Relaxed structures: amorphous Si76Zr15B9 oxynitride with 32% N

A learned potential made each cell by melting and quenching, and DFT then relaxed it at 0 K.

A cell of the glass, with its volume free (B4N20O42Si28Zr5), relaxed in r2SCAN+rVV10:
99
Lattice="10.786 0 0 0 10.786 0 0 0 10.786" pbc="T T T"
O 4.956 1.612 0.259
O 0.45 8.224 0.397
N 4.017 8.152 0.475
N 6.544 9.319 0.586
O 8.258 7.266 0.971
Si 3.138 6.79 1.071
Si 8.179 8.908 1.085
N 7.548 1.966 1.26
Si 6.95 6.354 1.289
Si 0.862 2.374 1.505
Si 5.813 2.017 1.59
N 1.24 4.064 1.589
Si 5.276 8.694 1.564
O 3.743 5.464 1.826
Si 1.157 8.632 1.782
O 1.647 10.143 1.808
O 10.167 1.735 1.907
O 5.214 3.462 1.963
O 5.869 7.24 2.083
O 2.257 7.539 2.221
O 2.077 1.583 2.256
O 7.326 5.16 2.274
O 8.631 9.48 2.487
Si 8.712 1.925 2.586
B 2.144 0.309 2.659
O 5.651 1.024 2.801
N 9.921 5.55 2.813
Si 4.306 4.408 2.938
O 0.064 8.39 2.972
N 4.928 9.451 3.049
Si 0.621 4.587 3.115
O 8.541 3.277 3.429
Si 8.465 4.869 3.364
B 5.417 10.694 3.548
Si 10.626 6.889 3.584
O 2.626 0.017 3.908
O 8.469 0.893 3.897
N 0.589 3.244 4.067
N 3.491 3.404 4.119
N 1.178 6.006 4.113
O 5.206 5.084 4.177
Zr 9.49 9.768 4.36
O 9.649 7.499 4.794
O 8.153 5.382 4.899
N 5.609 0.044 5.012
O 6.136 2.795 5.003
Si 1.977 3.167 4.957
Si 4.854 3.767 5.145
Zr 4.426 9.209 5.225
N 0.343 10.262 5.317
Si 1.889 0.166 5.388
Zr 7.168 1.263 5.542
Si 1.213 5.78 5.801
Si 9.039 6.344 5.853
N 2.021 1.775 6.005
O 8.202 9.888 5.985
O 1.985 4.409 6.116
N 2.815 9.881 6.353
O 1.803 7.131 6.463
O 5.588 8.285 6.515
N 10.415 5.611 6.576
O 4.48 3.814 6.71
O 8.171 7.253 6.829
O 7.736 2.58 7.152
Zr 1.199 8.869 7.186
Si 8.414 8.831 7.271
B 1.63 2.077 7.354
O 9.961 8.984 7.693
O 0.426 1.718 7.94
B 5.83 8.379 7.856
Si 4.051 3.172 8.121
Si 7.601 3.828 8.114
O 6.377 4.918 8.117
O 2.466 2.806 8.207
O 4.854 1.766 8.316
Si 10.342 5.329 8.265
N 7.082 8.975 8.378
O 8.846 4.772 8.466
O 4.851 7.949 8.716
O 0.022 6.674 9.04
O 0.38 4.111 9.061
N 2.138 8.56 9.093
Si 0.061 2.417 9.382
N 4.228 4.122 9.542
N 6.924 0.669 9.582
Si 5.201 0.863 9.619
Si 5.791 4.679 9.636
Si 3.766 8.742 9.641
O 4.327 10.299 9.574
O 7.041 3.328 9.707
O 9.29 2.13 9.757
Si 1.174 7.422 9.941
Si 7.27 9.803 9.868
Si 7.802 1.922 10.349
Zr 2.187 4.133 10.479
O 8.792 9.616 10.501
N 1.129 2.207 10.615
N 2.157 6.201 10.595
O 6.279 5.72 10.729

A cell of the glass, with its volume free (B3N21O45Si30Zr6), relaxed in r2SCAN+rVV10:
105
Lattice="11.0035 0 0 0 11.0035 0 0 0 11.0035" pbc="T T T"
Zr 4.091 0.23 0.31
N 6.178 7.1 0.314
Si 5.93 2.901 0.62
Si 1.085 3.002 0.748
O 8.705 0.208 0.856
N 10.859 7.219 1.024
O 7.325 2.341 1.097
O 0.184 4.289 1.106
O 0.383 1.585 1.219
Si 8.83 1.837 1.155
N 8.086 5.889 1.201
N 2.534 2.817 1.527
O 5.588 0.296 1.936
Si 6.768 6.734 1.92
N 2.83 10.747 1.992
O 5.176 2.902 2.098
Zr 9.942 5.501 2.062
Si 0.445 7.827 2.508
O 9.24 2.399 2.617
Si 3.678 3.066 2.647
O 5.772 5.64 2.647
O 2.069 8.135 2.644
Zr 1.504 1.056 2.847
O 10.76 9.281 2.874
B 5.833 0.649 3.099
O 6.689 7.898 3.058
Si 2.905 9.475 3.059
O 4.405 9.036 3.534
O 3.808 4.421 3.604
N 10.957 6.567 3.571
O 8.417 5.304 3.686
O 0.526 3.003 3.844
O 8.375 10.159 3.789
O 3.133 2.102 3.901
Si 10.071 2.215 4.024
Si 5.067 5.339 4.038
N 10.646 0.621 4.142
Si 9.999 10.058 4.084
Si 5.572 8.163 4.236
N 6.232 0.729 4.384
O 2.116 10.208 4.387
Si 7.987 4.484 4.945
O 2.125 5.593 4.903
Si 7.295 10.394 4.941
O 6.196 4.393 5.029
Si 0.608 6.099 5.035
N 4.84 6.733 4.989
Zr 2.142 3.597 5.118
N 9.055 3.097 5.17
O 9.954 9.034 5.379
N 6.41 9.023 5.476
B 6.578 1.318 5.693
O 0.05 4.74 5.882
O 2.946 8.399 5.855
Si 2.213 9.813 5.978
N 7.623 0.499 6.228
O 3.887 3.792 6.199
O 0.594 7.212 6.156
O 1.377 2.236 6.404
O 6 2.264 6.442
Si 3.833 7.173 6.384
Si 5.423 3.755 6.529
Si 9.72 4.017 6.493
N 8.32 5.052 6.578
Si 10.744 8.446 6.698
O 2.923 0.045 6.785
O 0.87 9.62 6.848
Si 6.24 8.632 7.181
Si 2.056 1.25 7.45
O 3.141 6.123 7.394
O 4.809 7.976 7.405
O 8.747 9.62 7.505
Si 7.762 10.892 7.804
O 10.022 3.294 7.883
Si 7.362 5.642 7.907
N 7.293 7.431 7.876
N 5.943 4.523 7.974
O 6.373 10.021 8.054
N 10.184 7.735 8.206
O 0.821 0.612 8.392
O 2.929 2.131 8.468
Si 8.653 8.322 8.502
Si 3.023 5.824 9.002
N 8.489 0.662 9.115
Zr 10.222 1.928 9.225
B 2.544 3.103 9.352
N 3.457 4.228 9.411
O 8.034 5.591 9.419
Si 5.122 3.727 9.518
O 1.496 6.016 9.464
O 1.394 9.007 9.642
Si 1.139 10.582 9.727
O 3.987 6.856 9.806
O 1.301 2.976 10.04
Zr 0.29 7.425 10.023
O 8.593 9.013 10.048
N 5.065 2.151 10.348
O 10.621 10.788 10.306
O 2.33 0.356 10.378
Si 8.975 10.582 10.387
Si 4.896 7.903 10.609
N 4.644 9.477 10.682
N 6.065 4.398 10.784
Si 7.153 5.687 10.81
O 9.511 2.607 10.876

A cell of the glass, with its volume free (B3N21O43Si29Zr6), relaxed in r2SCAN+rVV10:
102
Lattice="11.0151 0 0 0 11.0151 0 0 0 11.0151" pbc="T T T"
N 3.423 1.142 0.085
N 10.245 4.47 0.101
Zr 6.69 4.315 0.22
O 10.472 9.104 0.377
N 6.812 9.38 0.371
N 5.535 2.519 0.461
Si 10.377 10.827 0.459
O 0.915 0.228 0.736
O 1.898 5.369 0.783
O 6.761 6.591 0.751
Si 0.331 5.252 1.134
O 10.997 6.889 1.119
Si 4.04 2.312 1.341
B 9.557 4.069 1.318
O 8.231 3.862 1.418
O 4.275 6.524 1.352
N 9.252 10.987 1.716
O 3.67 3.892 1.769
Si 3.159 5.42 1.8
Si 10.38 8.226 1.812
Si 5.713 6.814 2.052
N 10.609 4.315 2.347
O 8.866 8.066 2.291
Zr 7.523 9.525 2.393
O 6.02 8.208 2.738
O 3.85 1.625 2.784
O 6.093 5.466 2.843
O 0.29 8.829 2.979
O 2.661 6.014 3.23
Si 9.314 0.589 3.317
N 9.268 2.283 3.591
O 6.398 2.376 3.63
Si 10.627 3.358 3.736
O 0.941 2.474 4.008
N 7.944 10.761 4.038
O 10.672 0.084 4.122
Si 7.796 2.777 4.33
Si 6.352 5.188 4.444
Si 0.323 9.611 4.408
Zr 4.528 2.25 4.523
Si 2.698 7.039 4.506
O 3.62 8.353 4.46
O 7.746 4.378 4.571
O 5.424 0.226 4.842
O 10.399 4.352 4.991
O 1.132 7.393 4.989
O 1.725 10.158 4.982
N 4.979 4.44 5.093
O 6.669 6.664 5.109
Si 7.005 0.364 5.336
Zr 3.701 10.19 5.571
N 3.171 1.215 5.716
Zr 1.132 1.403 5.694
O 10.458 9.092 5.697
N 7.732 1.86 5.798
N 2.856 6.11 5.954
Si 4.249 5.282 6.384
Si 1.362 6.68 6.511
Si 10.72 4.183 6.574
O 0.913 3.122 6.704
Si 6.781 6.867 6.717
O 6.702 10.769 6.869
O 0.231 5.665 7.011
N 10.204 1.124 7.207
Si 8.817 2.042 7.155
O 7.375 8.312 7.21
Si 0.088 9.163 7.178
O 7.992 5.971 7.307
N 5.252 6.424 7.305
N 9.263 3.684 7.372
O 3.662 9.464 7.436
O 3.841 4.186 7.511
O 0.885 10.52 7.573
N 1.303 7.991 7.683
O 6.524 3.832 7.793
Si 7.966 4.553 8.075
N 9.965 8.799 8.348
Si 6.923 0.311 8.353
O 7.853 1.595 8.44
Si 5.05 3.837 8.533
Si 8.341 8.579 8.477
Si 0.027 0.608 8.564
Si 2.731 8.724 8.553
O 4.762 2.283 8.867
Si 4.786 6.53 8.984
O 3.297 7.224 9.041
O 7.668 9.996 9.117
O 1.36 1.177 9.34
O 10.32 6.129 9.487
O 5.669 7.737 9.642
N 5.877 0.191 9.717
N 8.178 4.721 9.76
N 5.121 5.03 9.766
O 8.212 7.648 9.811
Zr 0.166 7.844 9.756
O 10.091 0.197 9.896
N 2.064 9.547 9.893
B 9.555 5.1 10.059
Si 4.892 1.482 10.265
B 6.691 10.204 10.281
Si 2.039 0.198 10.516
Si 6.868 7.825 10.694

A cell of the glass, with its volume free (B4N20O44Si28Zr6), relaxed in r2SCAN+rVV10:
102
Lattice="10.8627 0 0 0 10.8627 0 0 0 10.8627" pbc="T T T"
Si 10.646 4.631 0.03
O 8 10.267 0.02
O 9.237 5.382 0.289
Si 7.552 0.93 0.581
Zr 10.216 10.169 0.566
O 5.889 3.72 0.681
Zr 0.602 7.153 0.707
N 2.216 2.427 0.815
Si 2.419 4.197 0.802
B 3.165 7.935 0.921
N 9.091 1.561 1.059
N 0.997 5.069 1.116
N 7.206 7.969 1.198
Si 5.738 6.988 1.331
N 1.991 8.647 1.43
Si 2.352 10.314 1.448
O 4.353 7.854 1.59
O 3.606 4.72 1.745
O 6.651 0.766 1.843
N 0.893 0.17 2.097
Si 5.142 4.24 2.052
Si 1.413 1.863 2.236
O 3.694 10.791 2.185
N 10.042 7.129 2.294
O 9.197 9.543 2.312
O 0.095 2.778 2.393
Si 8.521 8.009 2.355
N 5.924 5.761 2.489
Si 9.493 2.157 2.654
N 5.14 3.022 3.163
O 8.655 3.407 3.2
Zr 5.256 0.584 3.262
O 2.241 2.155 3.584
O 9.613 0.961 3.742
O 7.771 7.333 3.67
Si 6.593 6.221 4.015
Si 10.34 6.857 3.98
Zr 10.742 10.216 3.993
O 5.808 9.642 4.064
O 1.042 6.62 4.381
Si 5.759 3.473 4.64
O 9.617 5.5 4.644
O 10.121 8.395 4.61
Si 8.646 4.175 4.657
O 6.617 1.995 4.785
N 7.027 4.713 4.751
O 4.208 0.855 4.898
Si 2.682 1.317 4.893
N 1.723 10.721 4.97
N 5.511 6.981 5.101
Si 5.501 8.718 5.357
N 8.954 2.891 5.849
N 4.625 4.142 5.804
O 3.09 6.274 5.831
Si 7.693 1.699 5.936
Si 1.646 6.888 5.86
O 8.304 0.165 5.98
O 4.066 9.173 6.048
Si 4.62 5.911 6.162
Si 2.527 9.76 6.175
N 2.689 2.311 6.307
O 1.634 8.427 6.347
O 6.723 8.936 6.449
B 3.474 3.516 6.479
O 0.774 6.185 7.014
Si 7.93 9.809 7.033
O 0.333 1.609 7.2
O 6.728 1.898 7.258
Si 9.93 2.616 7.255
O 9.306 9.04 7.503
O 2.388 10.714 7.509
Si 1.916 1.426 7.604
O 3.066 4.228 7.62
O 4.923 6.43 7.691
O 10.356 4.07 7.76
Si 10.706 5.568 8.113
O 8.982 1.883 8.349
O 9.377 6.499 8.332
O 7.421 10.561 8.383
Si 7.484 1.301 8.559
Si 9.309 8.108 8.86
Si 3.29 3.483 9.024
N 2.354 2.044 9.152
O 4.834 3.065 9.167
O 7.172 4.248 9.224
Zr 4.618 7.429 9.376
N 7.718 7.961 9.379
O 0.431 5.551 9.629
Si 6.162 3.259 10.034
Zr 7.668 5.959 10.045
N 6.915 1.716 10.087
O 10.517 0.792 10.163
O 2.927 4.539 10.159
N 10.347 8.439 10.23
O 5.488 9.133 10.151
O 10.423 3.12 10.438
B 2.303 1.503 10.518
O 2.928 7.342 10.546
N 5.684 6.326 10.614
Si 7.039 8.924 10.574
O 2.353 0.134 10.778
B 10.017 1.885 10.789

A cell of the glass, with its volume free (B3N19O42Si28Zr5), relaxed in r2SCAN+rVV10:
97
Lattice="10.6722 0 0 0 10.6722 0 0 0 10.6722" pbc="T T T"
O 4.109 1.462 0.104
N 7.83 4.909 0.087
O 2.341 7.076 0.055
N 1.103 0.939 0.178
N 9.562 2.373 0.171
O 0.224 8.982 0.213
N 2.791 9.769 0.278
Si 5.655 1.737 0.485
Si 6.156 4.848 0.604
B 0.175 1.921 0.736
Si 1.266 10.07 0.923
O 8.049 0.159 0.958
N 5.813 3.28 1.012
Si 8.925 3.818 1.003
Si 10.07 7.862 1.141
O 5.355 7.672 1.248
O 2.303 4.415 1.491
O 10.271 4.677 1.506
O 9.003 8.766 1.925
O 5.807 1.116 2.15
N 0.624 2.313 2.128
Si 0.848 3.979 2.289
O 6.192 5.413 2.288
N 8.249 3.2 2.422
Si 8.424 10.186 2.392
Si 5.234 6.754 2.583
N 0.294 7.388 2.584
N 0.993 10.138 2.589
O 3.703 6.257 2.881
Si 3.071 4.762 2.982
N 9.318 0.805 3.098
Zr 6.203 3.287 3.117
Si 0.324 0.97 3.185
B 8.496 2.068 3.29
O 4.416 9.718 3.324
Si 5.74 10.587 3.275
O 4.208 3.753 3.43
N 7.153 9.663 3.401
Si 1.104 8.707 3.515
N 1.542 4.485 3.784
O 5.756 7.444 3.95
Si 9.952 7.149 4.04
O 8.361 7.28 4.074
N 7.607 2.134 4.381
Si 7.111 8.245 4.504
O 2.393 8.691 4.5
O 0.871 1.103 4.694
O 0.003 8.458 4.775
O 5.62 0.485 4.894
O 10.337 5.857 4.894
Si 1.045 5.095 5.325
O 5.594 2.932 5.446
Zr 4.334 9.372 5.365
Si 6.634 1.617 5.579
O 2.293 6.14 5.699
N 6.753 8.528 6.119
N 3.015 0.22 6.197
Si 1.352 0.657 6.171
O 2.79 3.394 6.161
Si 4.397 3.479 6.402
O 4.748 5.07 6.436
N 3.829 7.879 6.601
Zr 1.742 8.199 6.555
Si 3.656 6.234 6.771
O 0.556 10.03 6.81
N 0.596 4.477 6.878
O 7.103 1.194 7.065
O 0.958 1.852 7.172
Si 1.668 3.284 7.434
O 0.409 7.079 7.505
Si 3.771 0.879 7.573
O 4.506 2.361 7.597
Si 7.412 8.329 7.691
O 9.046 8.481 7.668
O 5.013 10.595 7.903
Si 0.061 5.59 8.092
O 3.077 5.921 8.215
Si 6.506 0.387 8.387
O 9.146 5.468 8.394
O 1.955 8.765 8.638
Zr 10.429 9.373 8.628
O 2.702 0.756 8.744
O 7.066 9.593 8.662
O 7.235 7.059 8.812
O 2.321 3.421 8.892
O 9.342 0.204 9.285
O 0.728 5.348 9.527
Si 8.339 6.142 9.626
O 4.49 8.045 9.721
N 6.77 1.323 9.841
Si 2.904 8.371 9.946
Zr 2.678 5.176 10.009
Si 2.763 0.705 10.329
Si 8.473 1.068 10.355
N 4.948 5.707 10.496
O 9.334 7.095 10.587
B 4.964 7.136 10.66

A cell of the glass, with its volume free (B3N21O43Si29Zr6), relaxed in r2SCAN+rVV10:
102
Lattice="11.0418 0 0 0 11.0418 0 0 0 11.0418" pbc="T T T"
Si 2.43 2.547 0.14
B 6.614 8.093 0.183
Si 5.46 2.839 0.362
O 5.765 4.471 0.5
N 5.268 8.438 0.503
O 7.695 8.921 0.501
O 0.898 8.297 0.587
O 8.711 0.308 0.89
Si 3.965 9.334 0.909
N 1.019 2.062 0.959
N 3.931 2.423 1.025
Si 8.066 1.856 1.152
N 1.729 5.921 1.337
O 6.441 1.962 1.357
Zr 5.178 6.501 1.497
Si 8.229 9.945 1.605
O 4.339 10.709 1.689
Si 1.65 7.623 1.824
O 3.204 8.17 1.912
Si 4.113 1.172 2.138
Si 0.933 1.277 2.444
O 9.456 9.244 2.44
O 0.53 10.729 2.44
O 8.716 2.325 2.538
B 1.363 5.264 2.459
O 7.135 10.566 2.667
O 6.501 7.127 2.778
O 2.538 1.126 2.917
O 4.453 5.354 3.206
N 0.684 7.84 3.206
Si 10.917 9.412 3.152
O 4.708 1.501 3.612
N 0.155 2.166 3.713
N 0.946 5.047 3.713
Si 9.452 2.044 3.929
O 9.48 6.463 3.956
Si 0.038 6.586 4.309
Zr 7.662 7.208 4.344
Si 7.454 10.672 4.271
Si 3.293 1.351 4.446
N 8.946 0.491 4.514
Si 0.993 3.413 4.695
O 7.684 9.126 4.652
O 10.968 9.771 4.725
Si 4.738 5.626 4.751
O 8.924 3.237 4.889
N 2.61 2.797 4.991
O 6.32 0.235 5.222
O 6.335 5.787 5.201
O 3.99 7.019 5.197
O 3.003 11.015 5.197
Si 10.017 10.736 5.583
O 4.354 4.575 5.987
N 0.009 6.893 6.003
N 0.282 3.849 6.09
Si 9.713 3.789 6.205
O 4.768 1.986 6.319
Si 3.621 3.168 6.349
O 10.784 0.834 6.434
O 8.93 5.164 6.638
Si 5.735 0.656 6.691
N 7.977 7.437 6.663
Si 3.764 7.598 6.704
O 9.39 9.774 6.686
Si 3.096 10.403 6.739
Si 9.544 6.667 6.76
N 2.605 8.795 6.815
O 4.68 10.535 7.122
O 9.222 2.788 7.414
Zr 6.577 5.807 7.389
O 2.275 0.423 7.638
Si 8.61 8.726 7.61
O 2.798 3.063 7.721
O 2.87 6.405 7.68
N 5.1 7.389 7.746
N 6.963 0.926 7.797
Si 10.23 1.514 7.801
Zr 1.065 7.51 7.891
O 9.847 7.63 8.153
B 7.921 0.055 8.377
Si 2.05 1.795 8.464
O 7.746 9.68 8.564
N 9.164 0.69 8.846
N 0.413 2.009 8.83
Si 4.147 6.396 8.824
N 7.597 4.735 8.946
N 5.183 5.134 8.951
Zr 7.697 2.647 9.065
O 1.049 9.043 9.06
O 0.94 6.184 9.524
O 2.779 1.626 9.897
O 5.853 2.457 9.911
Si 6.433 5.254 10.117
O 3.376 6.516 10.326
Zr 10.422 1.336 10.553
O 2.289 4.073 10.617
Si 1.973 5.645 10.609
Si 1.255 9.494 10.571
N 8.709 2.614 10.865
O 2.839 9.78 10.87
O 0.208 10.637 10.868
N 6.698 6.682 10.96
